Relaxed point defects in Be2IP (I-42d)

Each is one defect in a periodic cell, named by the atoms that it adds and removes. Nearby atoms may have rearranged, and its site needn't be the most stable one. Unless it was free, the lattice is the bulk crystal's, which may come from another functional.

One Be vacancy (Be31I16P16), relaxed in r2SCAN:
63
Lattice="-10.894 0 0 0 -10.894 0 16.3411 16.3411 10.6863" pbc="T T T"
P -2.717 -8.174 0.008
I -5.443 -5.445 0.003
I -0.004 -5.443 0
I 0.016 0.001 0.029
Be -3.636 -4.085 1.336
Be 1.803 -4.085 1.336
Be -7.234 -1.374 1.295
Be -1.791 -1.306 1.267
Be -3.628 1.362 1.336
Be -1.791 -6.865 1.405
Be -7.234 -6.796 1.377
I 0.016 2.722 2.642
P 2.703 -5.45 2.683
P -2.731 -5.446 2.674
I -5.443 -2.726 2.668
I -0.004 -2.727 2.671
P -2.717 0.004 2.664
I -5.469 2.717 2.678
P 2.863 -0.175 2.844
Be -1.367 -4.536 4.01
Be 4.07 -4.536 4.012
Be 1.324 -0.981 4.046
Be -4.069 -0.909 4.008
Be -1.327 0.964 3.953
Be -4.078 4.548 4.031
Be 1.287 4.498 3.959
Be 4.117 0.982 4.074
I 8.166 -2.718 5.343
P -0.02 0.008 5.333
I 2.714 2.711 5.34
I 8.158 2.735 5.341
P -0.008 5.442 5.344
P 5.47 -0.006 5.366
P 5.437 5.454 5.352
I 2.726 8.153 5.358
Be 0.915 1.353 6.671
Be 6.375 1.385 6.681
Be 4.517 4.092 6.689
Be 9.964 4.078 6.669
Be 0.928 6.786 6.677
Be 6.362 6.818 6.687
Be 4.522 9.536 6.696
Be 9.969 9.529 6.662
P 5.439 2.729 8.014
P 10.884 2.716 8.006
I 2.711 5.435 8.017
I 8.161 5.46 8.018
P 5.427 8.162 8.025
P 10.917 8.177 7.992
I 2.719 10.889 8.015
I 8.173 10.911 8
Be 12.263 3.623 9.327
Be 9.564 7.188 9.284
Be 12.272 9.079 9.35
Be 6.771 9.152 9.312
Be 4.08 12.706 9.348
Be 9.517 12.706 9.346
Be 6.734 3.673 9.399
Be 4.12 7.207 9.405
P 8.31 8.346 10.514
I 10.872 5.453 10.68
P 8.15 13.621 10.675
P 13.61 13.616 10.684
